Relaxed structures from a DFT study of the aqueous cleavage of the Ge-Si bond of GeH2(SiH3)-SiH3 (a cluster model of SiGe) by F⁻; 3 further explicit waters

They can include metastable forms and fragments. Learned potentials proposed many of the starting structures.

The reactants' complex (1 F, 1 Ge, 14 H, 3 O and 2 Si atoms, charge -1, singlet), relaxed in B3LYP-D4 in a continuum of water:
21
pbc="F F F"
Si 1.421 0.314 -2.005
Ge 0.917 -1.521 -0.558
Si -1.411 -2.061 -0.601
F -0.438 1.539 1.662
O -0.888 -0.708 2.863
O 2.067 2.012 1.213
O -2.111 2.198 -0.196
H 0.593 1.499 -1.673
H 2.857 0.689 -1.917
H 1.128 -0.08 -3.409
H 1.713 -2.757 -1.039
H 1.379 -1.218 0.882
H -1.737 -3.121 0.389
H -1.773 -2.558 -1.955
H -2.24 -0.864 -0.309
H -0.707 0.154 2.392
H -0.179 -1.297 2.567
H 2.096 2.639 0.476
H 1.094 1.842 1.366
H -1.463 1.926 0.515
H -2.317 1.376 -0.664

The products' complex (1 F, 1 Ge, 14 H, 3 O and 2 Si atoms, charge -1, singlet), relaxed in B3LYP-D4 in a continuum of water:
21
pbc="F F F"
Si -1.387 1.177 0.131
Ge -1.387 -0.826 -1.16
Si 2.401 0.191 1.33
F -2.339 -1.561 0.681
O -0.899 -1.834 2.809
O -0.496 -0.235 -2.784
O 1.912 0.881 -2.382
H -0.677 0.971 1.421
H -2.784 1.587 0.435
H -0.724 2.309 -0.575
H -0.345 -1.921 -0.891
H -2.7 -1.279 -1.825
H 1.967 0.196 2.749
H 1.644 -0.838 0.583
H 2.151 1.527 0.734
H -1.448 -1.711 1.983
H -0.495 -0.968 2.963
H 1.784 1.551 -1.695
H -1.04 0.414 -3.254
H 3.853 -0.111 1.262
H 1.006 0.481 -2.515

An intermediate (1 F, 1 Ge, 14 H, 3 O and 2 Si atoms, charge -1, singlet), relaxed in B3LYP-D4 in a continuum of water:
21
pbc="F F F"
Si -0.427 0.619 2.08
Ge -0.613 2.434 0.535
Si 2.491 -0.644 -0.408
F -0.723 3.816 1.811
O -2.403 -1.135 -1.164
O -0.451 0.814 -1.257
O -0.229 -2.694 -0.604
H 1 0.37 2.401
H -1.131 1.005 3.333
H -1.041 -0.619 1.549
H 0.632 2.965 -0.186
H -1.954 2.708 -0.157
H 2.958 0.768 -0.071
H 3.607 -0.997 -1.385
H 3.07 -1.339 0.819
H -1.686 -1.798 -0.998
H -2.758 -1.36 -2.037
H 0.345 0.241 -1.092
H -1.211 0.182 -1.262
H 0.501 -2.014 -0.609
H 0.022 -3.323 -1.298
